Relaxed surfaces of NbV3Cr4Al4 (P-3m1)

Miller indices refer to the conventional cell with roughly a = 4.2 Å, c = 10.4 Å. A slab's termination, or an adsorbate's site, needn't be the most stable one. Unless it was free, the lattice is the bulk crystal's, which may come from another functional.

A (01-14) slab (20 Al, 20 Cr, 5 Nb and 15 V atoms, net moment 22.1 μB), relaxed in PBEsol:
60
Lattice="4.2491 0 0 0 18.0582 0 0 0 23.5357" pbc="T T F"
Al 2.125 11.995 7.152
Al 2.125 3.208 7.293
Al 2.125 17.998 7.428
V 0 1.625 7.535
Al 2.125 9.032 7.517
Nb 2.125 14.964 7.507
Cr 0 16.581 7.45
Cr 0 4.589 7.737
Cr 0 7.709 7.692
V 0 10.568 7.726
Cr 0 13.279 7.709
V 2.125 6.22 7.802
Cr 2.125 1.567 9.44
V 2.125 13.396 9.522
Al 0 15.053 9.513
V 2.125 4.586 9.603
Cr 2.125 10.578 9.604
Cr 2.125 16.478 9.572
Nb 0 18.034 9.57
Al 0 6.183 9.7
Cr 2.125 7.577 9.715
V 0 9.042 9.742
Al 0 2.966 9.767
Al 0 11.921 9.887
Al 2.125 0.009 11.618
Cr 0 4.575 11.725
Cr 0 13.604 11.682
V 0 16.456 11.694
Cr 0 1.424 11.811
Nb 2.125 2.999 11.768
V 0 7.601 11.841
Al 2.125 9.134 11.762
V 2.125 12.029 11.768
Al 2.125 14.923 11.774
Al 2.125 5.99 11.918
Cr 0 10.453 11.853
Al 0 12.136 13.648
Al 0 3.033 13.769
V 0 15.015 13.794
Cr 2.125 16.48 13.821
Al 0 17.874 13.835
V 2.125 1.413 13.932
Cr 2.125 13.479 13.932
Nb 0 6.023 13.966
Cr 2.125 7.579 13.963
Al 0 9.004 14.023
V 2.125 10.661 14.014
Cr 2.125 4.432 14.095
V 2.125 17.838 15.734
Cr 0 1.41 15.798
Cr 0 10.778 15.827
V 0 13.489 15.81
Cr 0 16.348 15.844
V 0 4.374 16
Nb 2.125 9.093 16.029
Al 2.125 15.025 16.019
Al 2.125 6.059 16.108
Cr 0 7.476 16.085
Al 2.125 2.791 16.242
Al 2.125 12.062 16.383

A (11-20) slab (20 Al, 20 Cr, 5 Nb and 15 V atoms, net moment 17.2 μB), relaxed in PBEsol:
60
Lattice="7.3597 0 0 0 10.4614 0 0 0 23.2782" pbc="T T F"
Al 4.964 1.474 7.076
Al 2.396 8.987 7.076
Al 2.265 3.799 7.22
Al 5.095 6.663 7.22
Nb 0 0 7.432
Cr 2.47 1.14 7.485
Cr 4.889 9.321 7.485
Cr 4.767 4.09 7.653
Cr 2.593 6.371 7.653
V 7.246 2.63 7.794
V 0 5.231 7.778
V 0.113 7.831 7.794
V 3.72 2.676 9.193
V 3.639 7.785 9.193
Cr 6.178 1.067 9.387
Cr 1.182 9.395 9.387
Nb 3.68 0 9.458
Al 1.304 1.561 9.625
Cr 1.191 4.246 9.551
V 3.68 5.231 9.559
Cr 6.168 6.216 9.551
Al 6.056 8.9 9.625
Al 6.073 3.703 9.728
Al 1.287 6.758 9.728
Nb 0 0 11.639
Cr 2.512 0.809 11.639
Al 4.896 1.782 11.639
V 0.064 2.631 11.639
Al 2.548 3.448 11.639
Cr 4.828 4.48 11.639
V 0 5.231 11.639
Cr 2.531 5.981 11.639
Al 4.811 7.014 11.639
V 7.296 7.83 11.639
Al 2.463 8.679 11.639
Cr 4.847 9.652 11.639
Al 6.073 3.703 13.55
Al 1.287 6.758 13.55
Al 1.304 1.561 13.654
Cr 1.191 4.246 13.728
V 3.68 5.231 13.72
Cr 6.168 6.216 13.728
Al 6.056 8.9 13.654
Nb 3.68 0 13.82
Cr 6.178 1.067 13.891
Cr 1.182 9.395 13.891
V 3.72 2.676 14.085
V 3.639 7.785 14.085
V 7.246 2.63 15.484
V 0 5.231 15.5
V 0.113 7.831 15.484
Cr 4.767 4.09 15.626
Cr 2.593 6.371 15.626
Nb 0 0 15.846
Cr 2.47 1.14 15.793
Cr 4.889 9.321 15.793
Al 2.265 3.799 16.058
Al 5.095 6.663 16.058
Al 4.964 1.474 16.202
Al 2.396 8.987 16.202

A (0001) slab (8 Al, 8 Cr, 2 Nb and 6 V atoms, net moment 9.9 μB), relaxed in PBEsol with the first 10 atoms held:
24
Lattice="4.2491 0 0 0 7.3597 0 0 0 25.2414" pbc="T T F"
Cr 0 2.453 10.87
Cr 2.125 6.133 10.87
Al 2.125 1.227 11.547
Al 0 4.906 11.547
V 0 0 12.497
V 2.125 3.68 12.497
Al 0 2.453 13.521
Al 2.125 6.133 13.521
Cr 2.125 1.227 14.202
Cr 0 4.906 14.202
V 0 0.039 7.8
Al 2.125 5.931 8.244
Al 0 2.592 8.345
Cr 2.125 1.117 8.954
Cr 0 5.028 9.106
V 2.125 3.709 9.939
V 0 0.005 10.065
Nb 2.125 3.666 15.111
Nb 0 0.003 15.225
Cr 2.125 6.045 16.058
Cr 0 2.549 16.266
Al 2.125 1.123 16.831
Al 0 5.035 16.869
V 2.125 3.618 17.574

A (10-12) slab (16 Al, 16 Cr, 4 Nb and 12 V atoms, net moment 16.3 μB), relaxed in PBEsol with the first 24 atoms held:
48
Lattice="4.2491 0 0 0 12.7908 0 0 0 25.4521" pbc="T T F"
Al 2.125 2.061 10.4
Al 0 8.497 10.428
V 0 0.043 10.48
Al 0 4.381 10.532
Nb 2.125 6.439 10.48
Al 2.125 10.817 10.561
V 0 2.132 11.95
Cr 2.125 4.232 11.928
Cr 2.125 0.095 12.016
Cr 0 6.528 12.043
V 2.125 8.629 12.021
Cr 0 10.665 11.954
Al 2.125 6.38 13.438
Al 0 12.734 13.409
Al 2.125 2.263 13.542
Nb 0 4.322 13.49
V 2.125 10.717 13.49
Al 0 8.7 13.571
Cr 0 2.115 14.937
V 2.125 0.014 14.959
V 0 6.511 15.03
Cr 2.125 8.548 14.964
Cr 0 10.769 15.026
Cr 2.125 4.411 15.052
Al 0 0.071 7.646
Al 0 4.238 7.557
Al 2.125 6.419 7.59
Nb 0 8.526 7.611
Al 2.125 10.729 7.576
V 2.125 2.071 7.794
Cr 0 6.44 8.893
Cr 2.125 0.053 8.959
Cr 0 2.164 8.998
V 2.125 4.215 8.989
Cr 2.125 8.616 8.964
V 0 10.697 9.053
Al 0 4.274 16.443
V 0 8.629 16.416
Al 2.125 10.646 16.373
Nb 2.125 2.179 16.515
Al 0 0.118 16.59
Al 2.125 6.57 16.573
Cr 0 6.425 18.005
Cr 2.125 8.781 18.025
V 0 10.584 17.978
Cr 0 2.361 18.128
V 2.125 4.332 18.053
Cr 2.125 12.609 18.072

A (01-13) slab (20 Al, 20 Cr, 5 Nb and 15 V atoms, net moment 20.1 μB), relaxed in PBEsol with the first 22 atoms held:
60
Lattice="4.2491 0 0 -2.1246 15.2089 0 0 0 27.2644" pbc="T T F"
Cr 2.125 1.559 11.325
Al 0 2.918 11.674
V 2.125 4.513 11.775
Al 0 6.056 11.929
Cr 2.125 7.413 12.281
V 0 8.94 12.452
Cr 2.125 10.467 12.624
Al 0 11.824 12.976
V 2.125 13.367 13.13
Al 0 14.962 13.231
Cr 0 1.112 13.58
Nb 2.125 2.671 13.718
Cr 0 4.23 13.856
Al 2.125 5.589 14.205
V 0 7.184 14.306
Al 2.125 8.727 14.46
Cr 0 10.084 14.812
V 2.125 11.611 14.983
Cr 0 13.138 15.155
Al 2.125 14.495 15.507
V 2.125 0.829 15.661
Al 0 2.424 15.762
Al 0 6.765 7.613
V 0 4.096 7.743
Al 0 9.64 7.886
Cr 2.125 5.516 8.003
V 2.125 8.11 8.251
Cr 2.125 10.832 8.62
Nb 0 12.474 8.707
Cr 2.125 14.069 8.896
Al 2.125 0.23 9.063
V 0 1.79 9.34
Al 2.125 3.356 9.356
Cr 0 4.82 9.699
Cr 0 7.851 10.033
V 2.125 6.344 10.065
V 0 10.649 10.508
Al 2.125 9.154 10.558
Al 2.125 12.264 10.737
Cr 0 13.641 10.993
Nb 2.125 15.186 11.195
Cr 2.125 3.8 16.164
Nb 0 5.359 16.257
Cr 2.125 6.895 16.446
Al 0 8.279 16.696
V 2.125 9.894 16.904
Al 0 11.402 16.895
Cr 2.125 12.677 17.331
V 0 14.223 17.474
Cr 0 0.585 17.729
Al 2.125 1.98 18.036
V 0 3.5 18.133
Al 2.125 5.115 18.394
Cr 0 6.49 18.551
Nb 2.125 8.07 18.719
Cr 0 9.714 18.81
V 0 12.429 19.237
Al 2.125 10.915 19.491
Al 2.125 13.891 19.566
Cr 0 15.194 19.639

A (10-13) slab (20 Al, 20 Cr, 5 Nb and 15 V atoms, net moment 24.4 μB), relaxed in PBEsol with the first 22 atoms held:
60
Lattice="4.2491 0 0 2.1246 15.2089 0 0 0 27.4724" pbc="T T F"
V 4.249 5.354 11.491
Al 2.125 14.143 11.849
Cr 2.125 7.418 11.885
V 2.125 0.927 12.169
Al 4.249 2.92 12.489
Cr 4.249 9.645 12.452
V 2.125 11.708 12.847
Al 2.125 5.168 13.078
Cr 4.249 13.718 13.184
Nb 4.249 7.196 13.434
Cr 4.249 0.674 13.685
Al 2.125 9.223 13.791
V 2.125 2.683 14.022
Cr 4.249 4.747 14.416
Al 4.249 11.472 14.38
V 2.125 13.465 14.7
Al 2.125 0.249 15.02
Cr 2.125 6.974 14.983
V 4.249 9.037 15.378
Al 4.249 2.497 15.609
Cr 2.125 11.047 15.715
Nb 2.125 4.525 15.966
Cr 2.125 0.337 7.368
V 4.249 2.036 7.903
Al 2.125 10.601 8.037
Cr 2.125 3.714 8.099
Nb 4.249 12.638 8.451
Cr 4.249 6.044 8.583
Al 2.125 14.648 8.658
V 2.125 8.097 8.94
Cr 4.249 10.083 9.295
Al 2.125 1.657 9.475
V 4.249 3.627 9.744
Cr 2.125 12.351 9.831
Al 2.125 5.608 9.956
V 4.249 14.391 10.305
Al 4.249 7.851 10.538
Cr 4.249 1.183 10.677
Nb 2.125 9.875 10.895
Cr 2.125 3.389 11.221
Al 4.249 11.896 11.22
Cr 4.249 13.218 16.2
Al 4.249 6.516 16.323
V 4.249 0.033 16.572
Al 2.125 8.848 16.886
Cr 2.125 2.075 17.033
V 4.249 10.827 17.164
Al 2.125 12.766 17.446
Cr 4.249 4.208 17.532
V 2.125 6.402 17.86
Cr 4.249 8.417 18.227
Al 4.249 15.006 18.209
Nb 4.249 1.84 18.427
Al 2.125 3.95 18.803
Cr 2.125 10.632 18.764
V 4.249 12.448 19
Al 4.249 6.111 19.255
V 2.125 8.234 19.425
Cr 2.125 14.167 19.51
Al 4.249 10.07 20.027
